Relaxed structures from a DFT study of CHNH2 adsorbed on Si-terminated PtSi(011) (axes b < a < c)

They can include metastable forms and reference structures, such as a clean host or a free molecule. Learned potentials proposed many of the starting structures, and made any amorphous part.

A slab (CH3NPt48Si48), relaxed in rev-vdW-DF2 with the first 48 atoms held:
101
Lattice="13.2958 0 0 -5.9615 11.8844 0 0 0 25" pbc="T T F"
Si 6.135 1.099 6
Si 12.101 1.52 6
Si 1.321 4.07 6
Si 7.286 4.491 6
Si -3.494 7.041 6
Si 2.472 7.462 6
Si 4.988 10.012 6
Si -2.342 10.433 6
Pt 3.877 0.831 6.859
Pt 8.06 2.352 6.859
Pt -0.938 3.802 6.859
Pt 3.245 5.323 6.859
Pt 7.544 6.773 6.859
Pt -1.569 8.294 6.859
Pt 2.729 9.744 6.859
Pt 6.912 11.265 6.859
Pt 10.164 0.376 7.21
Pt 1.167 1.826 7.21
Pt 5.35 3.347 7.21
Pt 9.648 4.797 7.21
Pt 0.535 6.318 7.21
Pt 4.834 7.768 7.21
Pt -4.279 9.289 7.21
Pt 0.019 10.739 7.21
Si 7.906 0.108 8.069
Si 10.422 2.658 8.069
Si 3.091 3.079 8.069
Si 5.607 5.629 8.069
Si -1.723 6.051 8.069
Si 0.793 8.601 8.069
Si 6.758 9.022 8.069
Si -4.021 11.572 8.069
Si 4.608 0.151 9.099
Si 7.124 2.701 9.099
Si -0.206 3.122 9.099
Si 2.31 5.672 9.099
Si 8.275 6.093 9.099
Si -2.505 8.643 9.099
Si 3.461 9.065 9.099
Si 5.977 11.615 9.099
Pt 0.567 0.984 9.958
Pt 4.866 2.433 9.958
Pt 9.049 3.955 9.958
Pt 0.051 5.405 9.958
Pt 4.234 6.926 9.958
Pt 8.533 8.376 9.958
Pt -0.58 9.897 9.958
Pt 3.719 11.347 9.958
Pt 6.952 0.472 10.259
Pt 11.17 1.963 10.253
Pt 2.142 3.441 10.258
Pt 6.365 4.94 10.261
Pt -2.686 6.418 10.268
Pt 1.548 7.913 10.268
Pt 5.808 9.387 10.267
Pt -3.265 10.881 10.264
Si 2.85 1.298 11.122
Si 8.938 1.639 11.123
Si -1.972 4.265 11.095
Si 4.134 4.608 11.126
Si 6.512 7.241 11.119
Si -0.699 7.603 11.104
Si 1.698 10.217 11.125
Si 7.802 10.549 11.119
Si -0.414 1.207 12.287
Si 5.543 1.651 12.298
Si 8.059 4.191 12.298
Si 0.737 4.597 12.279
Si 3.246 7.161 12.283
Si 9.21 7.585 12.279
Si -1.565 10.154 12.29
Si 4.394 10.549 12.289
Pt 10.55 0.968 13.029
Pt 1.559 2.423 13.042
Pt 5.73 3.962 13.043
Pt 0.908 6.913 13.028
Pt 5.223 8.364 13.046
Pt -3.892 9.888 13.046
Pt 0.417 11.35 13.046
Pt 10.03 5.402 13.082
Pt 3.587 0.428 13.202
Pt 7.849 1.901 13.211
Pt -1.239 3.376 13.171
Pt 3.029 4.875 13.22
Pt 7.259 6.374 13.198
Pt -1.782 7.882 13.212
Pt 2.441 9.328 13.194
Pt 6.701 10.803 13.2
Si -1.012 5.708 14.025
Si 1.308 0.163 14.164
Si 3.826 2.722 14.177
Si 9.795 3.14 14.151
Si 4.975 6.117 14.169
Si 7.499 8.658 14.172
Si 0.163 9.098 14.16
Si 2.685 11.627 14.174
H 1.354 5.835 15.727
C -0.582 5.203 15.751
N 0.609 5.409 16.292
H -1.315 4.686 16.38
H 0.855 5.065 17.217

A slab (CH3NPt48Si48), relaxed in rev-vdW-DF2 with the first 48 atoms held:
101
Lattice="13.2958 0 0 -5.9615 11.8844 0 0 0 25" pbc="T T F"
Si 6.135 1.099 6
Si 12.101 1.52 6
Si 1.321 4.07 6
Si 7.286 4.491 6
Si -3.494 7.041 6
Si 2.472 7.462 6
Si 4.988 10.012 6
Si -2.342 10.433 6
Pt 3.877 0.831 6.859
Pt 8.06 2.352 6.859
Pt -0.938 3.802 6.859
Pt 3.245 5.323 6.859
Pt 7.544 6.773 6.859
Pt -1.569 8.294 6.859
Pt 2.729 9.744 6.859
Pt 6.912 11.265 6.859
Pt 10.164 0.376 7.21
Pt 1.167 1.826 7.21
Pt 5.35 3.347 7.21
Pt 9.648 4.797 7.21
Pt 0.535 6.318 7.21
Pt 4.834 7.768 7.21
Pt -4.279 9.289 7.21
Pt 0.019 10.739 7.21
Si 7.906 0.108 8.069
Si 10.422 2.658 8.069
Si 3.091 3.079 8.069
Si 5.607 5.629 8.069
Si -1.723 6.051 8.069
Si 0.793 8.601 8.069
Si 6.758 9.022 8.069
Si -4.021 11.572 8.069
Si 4.608 0.151 9.099
Si 7.124 2.701 9.099
Si -0.206 3.122 9.099
Si 2.31 5.672 9.099
Si 8.275 6.093 9.099
Si -2.505 8.643 9.099
Si 3.461 9.065 9.099
Si 5.977 11.615 9.099
Pt 0.567 0.984 9.958
Pt 4.866 2.433 9.958
Pt 9.049 3.955 9.958
Pt 0.051 5.405 9.958
Pt 4.234 6.926 9.958
Pt 8.533 8.376 9.958
Pt -0.58 9.897 9.958
Pt 3.719 11.347 9.958
Pt 6.952 0.474 10.268
Pt 11.174 1.969 10.259
Pt 2.135 3.448 10.261
Pt 6.36 4.944 10.267
Pt -2.681 6.407 10.253
Pt 1.553 7.905 10.268
Pt 5.802 9.388 10.264
Pt -3.273 10.885 10.258
Si 2.838 1.304 11.126
Si 8.944 1.642 11.125
Si -1.969 4.267 11.123
Si 4.126 4.611 11.119
Si 6.504 7.247 11.119
Si -0.692 7.578 11.095
Si 1.721 10.212 11.104
Si 7.79 10.558 11.122
Si -0.436 1.238 12.298
Si 5.519 1.655 12.283
Si 8.032 4.201 12.289
Si 0.706 4.626 12.299
Si 3.223 7.176 12.279
Si 9.172 7.599 12.288
Si -1.61 10.147 12.278
Si 4.389 10.582 12.29
Pt 10.532 1.005 13.046
Pt 1.545 2.441 13.043
Pt 5.707 3.962 13.046
Pt 10.004 5.408 13.029
Pt 5.195 8.383 13.046
Pt -3.922 9.908 13.042
Pt 0.384 11.339 13.028
Pt 0.904 6.931 13.083
Pt 3.573 0.436 13.221
Pt 7.816 1.907 13.194
Pt -1.247 3.412 13.211
Pt 3.015 4.89 13.198
Pt 7.225 6.377 13.2
Pt -1.816 7.834 13.171
Pt 2.456 9.369 13.213
Pt 6.681 10.826 13.202
Si 0.168 9.083 14.026
Si 1.291 0.184 14.177
Si 3.81 2.733 14.169
Si 9.762 3.156 14.174
Si -1.012 5.707 14.151
Si 4.949 6.128 14.172
Si 7.467 8.671 14.164
Si 2.671 11.653 14.161
C -0.497 9.24 15.744
H -0.819 11.251 15.71
N -0.861 10.396 16.278
H -0.631 8.355 16.375
H -1.3 10.46 17.195

A slab (CH3NPt48Si48), relaxed in rev-vdW-DF2 with the first 48 atoms held:
101
Lattice="13.2958 0 0 -5.9615 11.8844 0 0 0 25" pbc="T T F"
Si 6.135 1.099 6
Si 12.101 1.52 6
Si 1.321 4.07 6
Si 7.286 4.491 6
Si -3.494 7.041 6
Si 2.472 7.462 6
Si 4.988 10.012 6
Si -2.342 10.433 6
Pt 3.877 0.831 6.859
Pt 8.06 2.352 6.859
Pt -0.938 3.802 6.859
Pt 3.245 5.323 6.859
Pt 7.544 6.773 6.859
Pt -1.569 8.294 6.859
Pt 2.729 9.744 6.859
Pt 6.912 11.265 6.859
Pt 10.164 0.376 7.21
Pt 1.167 1.826 7.21
Pt 5.35 3.347 7.21
Pt 9.648 4.797 7.21
Pt 0.535 6.318 7.21
Pt 4.834 7.768 7.21
Pt -4.279 9.289 7.21
Pt 0.019 10.739 7.21
Si 7.906 0.108 8.069
Si 10.422 2.658 8.069
Si 3.091 3.079 8.069
Si 5.607 5.629 8.069
Si -1.723 6.051 8.069
Si 0.793 8.601 8.069
Si 6.758 9.022 8.069
Si -4.021 11.572 8.069
Si 4.608 0.151 9.099
Si 7.124 2.701 9.099
Si -0.206 3.122 9.099
Si 2.31 5.672 9.099
Si 8.275 6.093 9.099
Si -2.505 8.643 9.099
Si 3.461 9.065 9.099
Si 5.977 11.615 9.099
Pt 0.567 0.984 9.958
Pt 4.866 2.433 9.958
Pt 9.049 3.955 9.958
Pt 0.051 5.405 9.958
Pt 4.234 6.926 9.958
Pt 8.533 8.376 9.958
Pt -0.58 9.897 9.958
Pt 3.719 11.347 9.958
Pt 6.956 0.47 10.258
Pt 11.179 1.969 10.261
Pt 2.129 3.447 10.268
Pt 6.362 4.941 10.268
Pt -2.673 6.416 10.267
Pt 1.549 7.91 10.264
Pt 5.805 9.385 10.259
Pt -3.273 10.876 10.253
Si 2.843 1.294 11.095
Si 8.948 1.636 11.126
Si -1.969 4.27 11.119
Si 4.115 4.632 11.104
Si 6.512 7.246 11.125
Si -0.679 7.578 11.119
Si 1.703 10.212 11.122
Si 7.79 10.552 11.123
Si -0.422 1.22 12.298
Si 5.551 1.625 12.279
Si 8.06 4.189 12.283
Si 0.728 4.613 12.279
Si 3.25 7.182 12.29
Si 9.208 7.577 12.289
Si -1.561 10.12 12.288
Si 4.396 10.564 12.298
Pt 10.544 0.99 13.043
Pt 5.723 3.942 13.027
Pt 10.037 5.392 13.046
Pt 0.923 6.916 13.046
Pt 5.231 8.379 13.046
Pt -3.892 9.881 13.03
Pt 0.412 11.336 13.042
Pt 1.549 2.43 13.083
Pt 3.576 0.404 13.17
Pt 7.843 1.904 13.221
Pt -1.222 3.402 13.198
Pt 3.032 4.91 13.212
Pt 7.255 6.356 13.194
Pt -1.781 7.832 13.2
Pt 2.44 9.341 13.202
Pt 6.702 10.814 13.211
Si 3.802 2.737 14.026
Si 1.314 0.169 14.151
Si 9.789 3.145 14.169
Si -0.982 5.686 14.172
Si 4.978 6.127 14.161
Si 7.5 8.655 14.174
Si 0.162 9.076 14.164
Si 2.679 11.635 14.177
C 4.241 2.22 15.746
H 6.181 2.839 15.71
N 5.437 2.417 16.28
H 3.512 1.703 16.378
H 5.691 2.06 17.198

A slab (CH3NPt48Si48), relaxed in rev-vdW-DF2 with the first 48 atoms held:
101
Lattice="13.2958 0 0 -5.9615 11.8844 0 0 0 25" pbc="T T F"
Si 6.135 1.099 6
Si 12.101 1.52 6
Si 1.321 4.07 6
Si 7.286 4.491 6
Si -3.494 7.041 6
Si 2.472 7.462 6
Si 4.988 10.012 6
Si -2.342 10.433 6
Pt 3.877 0.831 6.859
Pt 8.06 2.352 6.859
Pt -0.938 3.802 6.859
Pt 3.245 5.323 6.859
Pt 7.544 6.773 6.859
Pt -1.569 8.294 6.859
Pt 2.729 9.744 6.859
Pt 6.912 11.265 6.859
Pt 10.164 0.376 7.21
Pt 1.167 1.826 7.21
Pt 5.35 3.347 7.21
Pt 9.648 4.797 7.21
Pt 0.535 6.318 7.21
Pt 4.834 7.768 7.21
Pt -4.279 9.289 7.21
Pt 0.019 10.739 7.21
Si 7.906 0.108 8.069
Si 10.422 2.658 8.069
Si 3.091 3.079 8.069
Si 5.607 5.629 8.069
Si -1.723 6.051 8.069
Si 0.793 8.601 8.069
Si 6.758 9.022 8.069
Si -4.021 11.572 8.069
Si 4.608 0.151 9.099
Si 7.124 2.701 9.099
Si -0.206 3.122 9.099
Si 2.31 5.672 9.099
Si 8.275 6.093 9.099
Si -2.505 8.643 9.099
Si 3.461 9.065 9.099
Si 5.977 11.615 9.099
Pt 0.567 0.984 9.958
Pt 4.866 2.433 9.958
Pt 9.049 3.955 9.958
Pt 0.051 5.405 9.958
Pt 4.234 6.926 9.958
Pt 8.533 8.376 9.958
Pt -0.58 9.897 9.958
Pt 3.719 11.347 9.958
Pt 6.954 0.468 10.266
Pt 11.182 1.97 10.264
Pt 2.127 3.448 10.274
Pt 6.359 4.94 10.279
Pt -2.671 6.414 10.268
Pt 1.55 7.911 10.261
Pt 5.806 9.384 10.26
Pt -3.266 10.881 10.261
Si 2.834 1.301 11.089
Si 8.953 1.634 11.117
Si -1.966 4.269 11.125
Si 4.112 4.637 11.108
Si 6.517 7.245 11.13
Si -0.679 7.58 11.118
Si 1.701 10.213 11.121
Si 7.796 10.554 11.117
Si -0.415 1.215 12.295
Si 5.563 1.638 12.268
Si 8.076 4.193 12.285
Si 0.73 4.609 12.279
Si 3.24 7.183 12.293
Si 9.211 7.583 12.293
Si -1.559 10.129 12.282
Si 4.392 10.56 12.295
Pt 10.559 0.983 13.043
Pt 5.755 3.96 13.018
Pt 10.048 5.397 13.048
Pt 0.915 6.921 13.041
Pt 5.226 8.375 13.046
Pt -3.885 9.891 13.029
Pt 1.542 2.414 13.101
Pt 0.392 11.35 13.081
Pt 3.579 0.428 13.172
Pt 7.859 1.891 13.199
Pt -1.211 3.4 13.205
Pt 3.024 4.896 13.213
Pt 7.265 6.367 13.206
Pt -1.78 7.841 13.201
Pt 2.426 9.348 13.201
Pt 6.703 10.806 13.201
Si 3.815 2.742 14.026
Si 4.977 6.108 14.143
Si 1.305 0.145 14.166
Si 9.797 3.135 14.165
Si -0.978 5.689 14.168
Si 7.501 8.662 14.181
Si 0.154 9.078 14.18
Si 2.687 11.631 14.181
H 5.192 0.694 15.649
C 4.709 2.675 15.647
N 5.224 1.576 16.175
H 4.864 3.597 16.217
H 5.829 1.603 16.994

A slab (CH3NPt48Si48), relaxed in rev-vdW-DF2 with the first 48 atoms held:
101
Lattice="13.2958 0 0 -5.9615 11.8844 0 0 0 25" pbc="T T F"
Si 6.135 1.099 6
Si 12.101 1.52 6
Si 1.321 4.07 6
Si 7.286 4.491 6
Si -3.494 7.041 6
Si 2.472 7.462 6
Si 4.988 10.012 6
Si -2.342 10.433 6
Pt 3.877 0.831 6.859
Pt 8.06 2.352 6.859
Pt -0.938 3.802 6.859
Pt 3.245 5.323 6.859
Pt 7.544 6.773 6.859
Pt -1.569 8.294 6.859
Pt 2.729 9.744 6.859
Pt 6.912 11.265 6.859
Pt 10.164 0.376 7.21
Pt 1.167 1.826 7.21
Pt 5.35 3.347 7.21
Pt 9.648 4.797 7.21
Pt 0.535 6.318 7.21
Pt 4.834 7.768 7.21
Pt -4.279 9.289 7.21
Pt 0.019 10.739 7.21
Si 7.906 0.108 8.069
Si 10.422 2.658 8.069
Si 3.091 3.079 8.069
Si 5.607 5.629 8.069
Si -1.723 6.051 8.069
Si 0.793 8.601 8.069
Si 6.758 9.022 8.069
Si -4.021 11.572 8.069
Si 4.608 0.151 9.099
Si 7.124 2.701 9.099
Si -0.206 3.122 9.099
Si 2.31 5.672 9.099
Si 8.275 6.093 9.099
Si -2.505 8.643 9.099
Si 3.461 9.065 9.099
Si 5.977 11.615 9.099
Pt 0.567 0.984 9.958
Pt 4.866 2.433 9.958
Pt 9.049 3.955 9.958
Pt 0.051 5.405 9.958
Pt 4.234 6.926 9.958
Pt 8.533 8.376 9.958
Pt -0.58 9.897 9.958
Pt 3.719 11.347 9.958
Pt 6.961 0.471 10.258
Pt 11.171 1.961 10.259
Pt 2.134 3.458 10.252
Pt 6.355 4.93 10.293
Pt -2.678 6.42 10.264
Pt 1.546 7.908 10.268
Pt 5.801 9.385 10.259
Pt -3.288 10.878 10.257
Si 2.894 1.297 11.075
Si 8.941 1.641 11.131
Si -1.988 4.274 11.116
Si 4.122 4.622 11.128
Si 6.51 7.245 11.128
Si -0.684 7.575 11.126
Si 1.715 10.207 11.114
Si 7.775 10.546 11.147
Si -0.494 1.256 12.269
Si 5.557 1.617 12.267
Si 8.008 4.188 12.303
Si 0.69 4.652 12.263
Si 3.251 7.183 12.28
Si 9.174 7.583 12.296
Si -1.559 10.088 12.27
Si 4.415 10.577 12.304
Pt 1.522 2.456 12.923
Pt 9.996 5.404 13.036
Pt 0.452 11.306 13.01
Pt 10.52 0.995 13.073
Pt 0.918 6.929 13.058
Pt 5.228 8.403 13.051
Pt -3.923 9.872 13.096
Pt 3.662 0.328 13.155
Pt 7.834 1.906 13.219
Pt -1.268 3.427 13.202
Pt 5.66 3.876 13.155
Pt 3.02 4.926 13.222
Pt 7.202 6.335 13.21
Pt -1.801 7.834 13.206
Pt 2.462 9.334 13.198
Pt 6.723 10.872 13.293
Si 1.391 0.271 13.999
Si 3.673 2.719 14.086
Si 9.755 3.171 14.187
Si -1.007 5.699 14.178
Si 4.948 6.149 14.193
Si 7.471 8.64 14.168
Si 0.162 9.078 14.157
Si 2.671 11.626 14.185
C 3.588 1.236 15.221
N 2.236 0.803 15.732
H 4.399 0.923 15.885
H 1.734 1.535 16.255
H -3.613 11.871 16.348
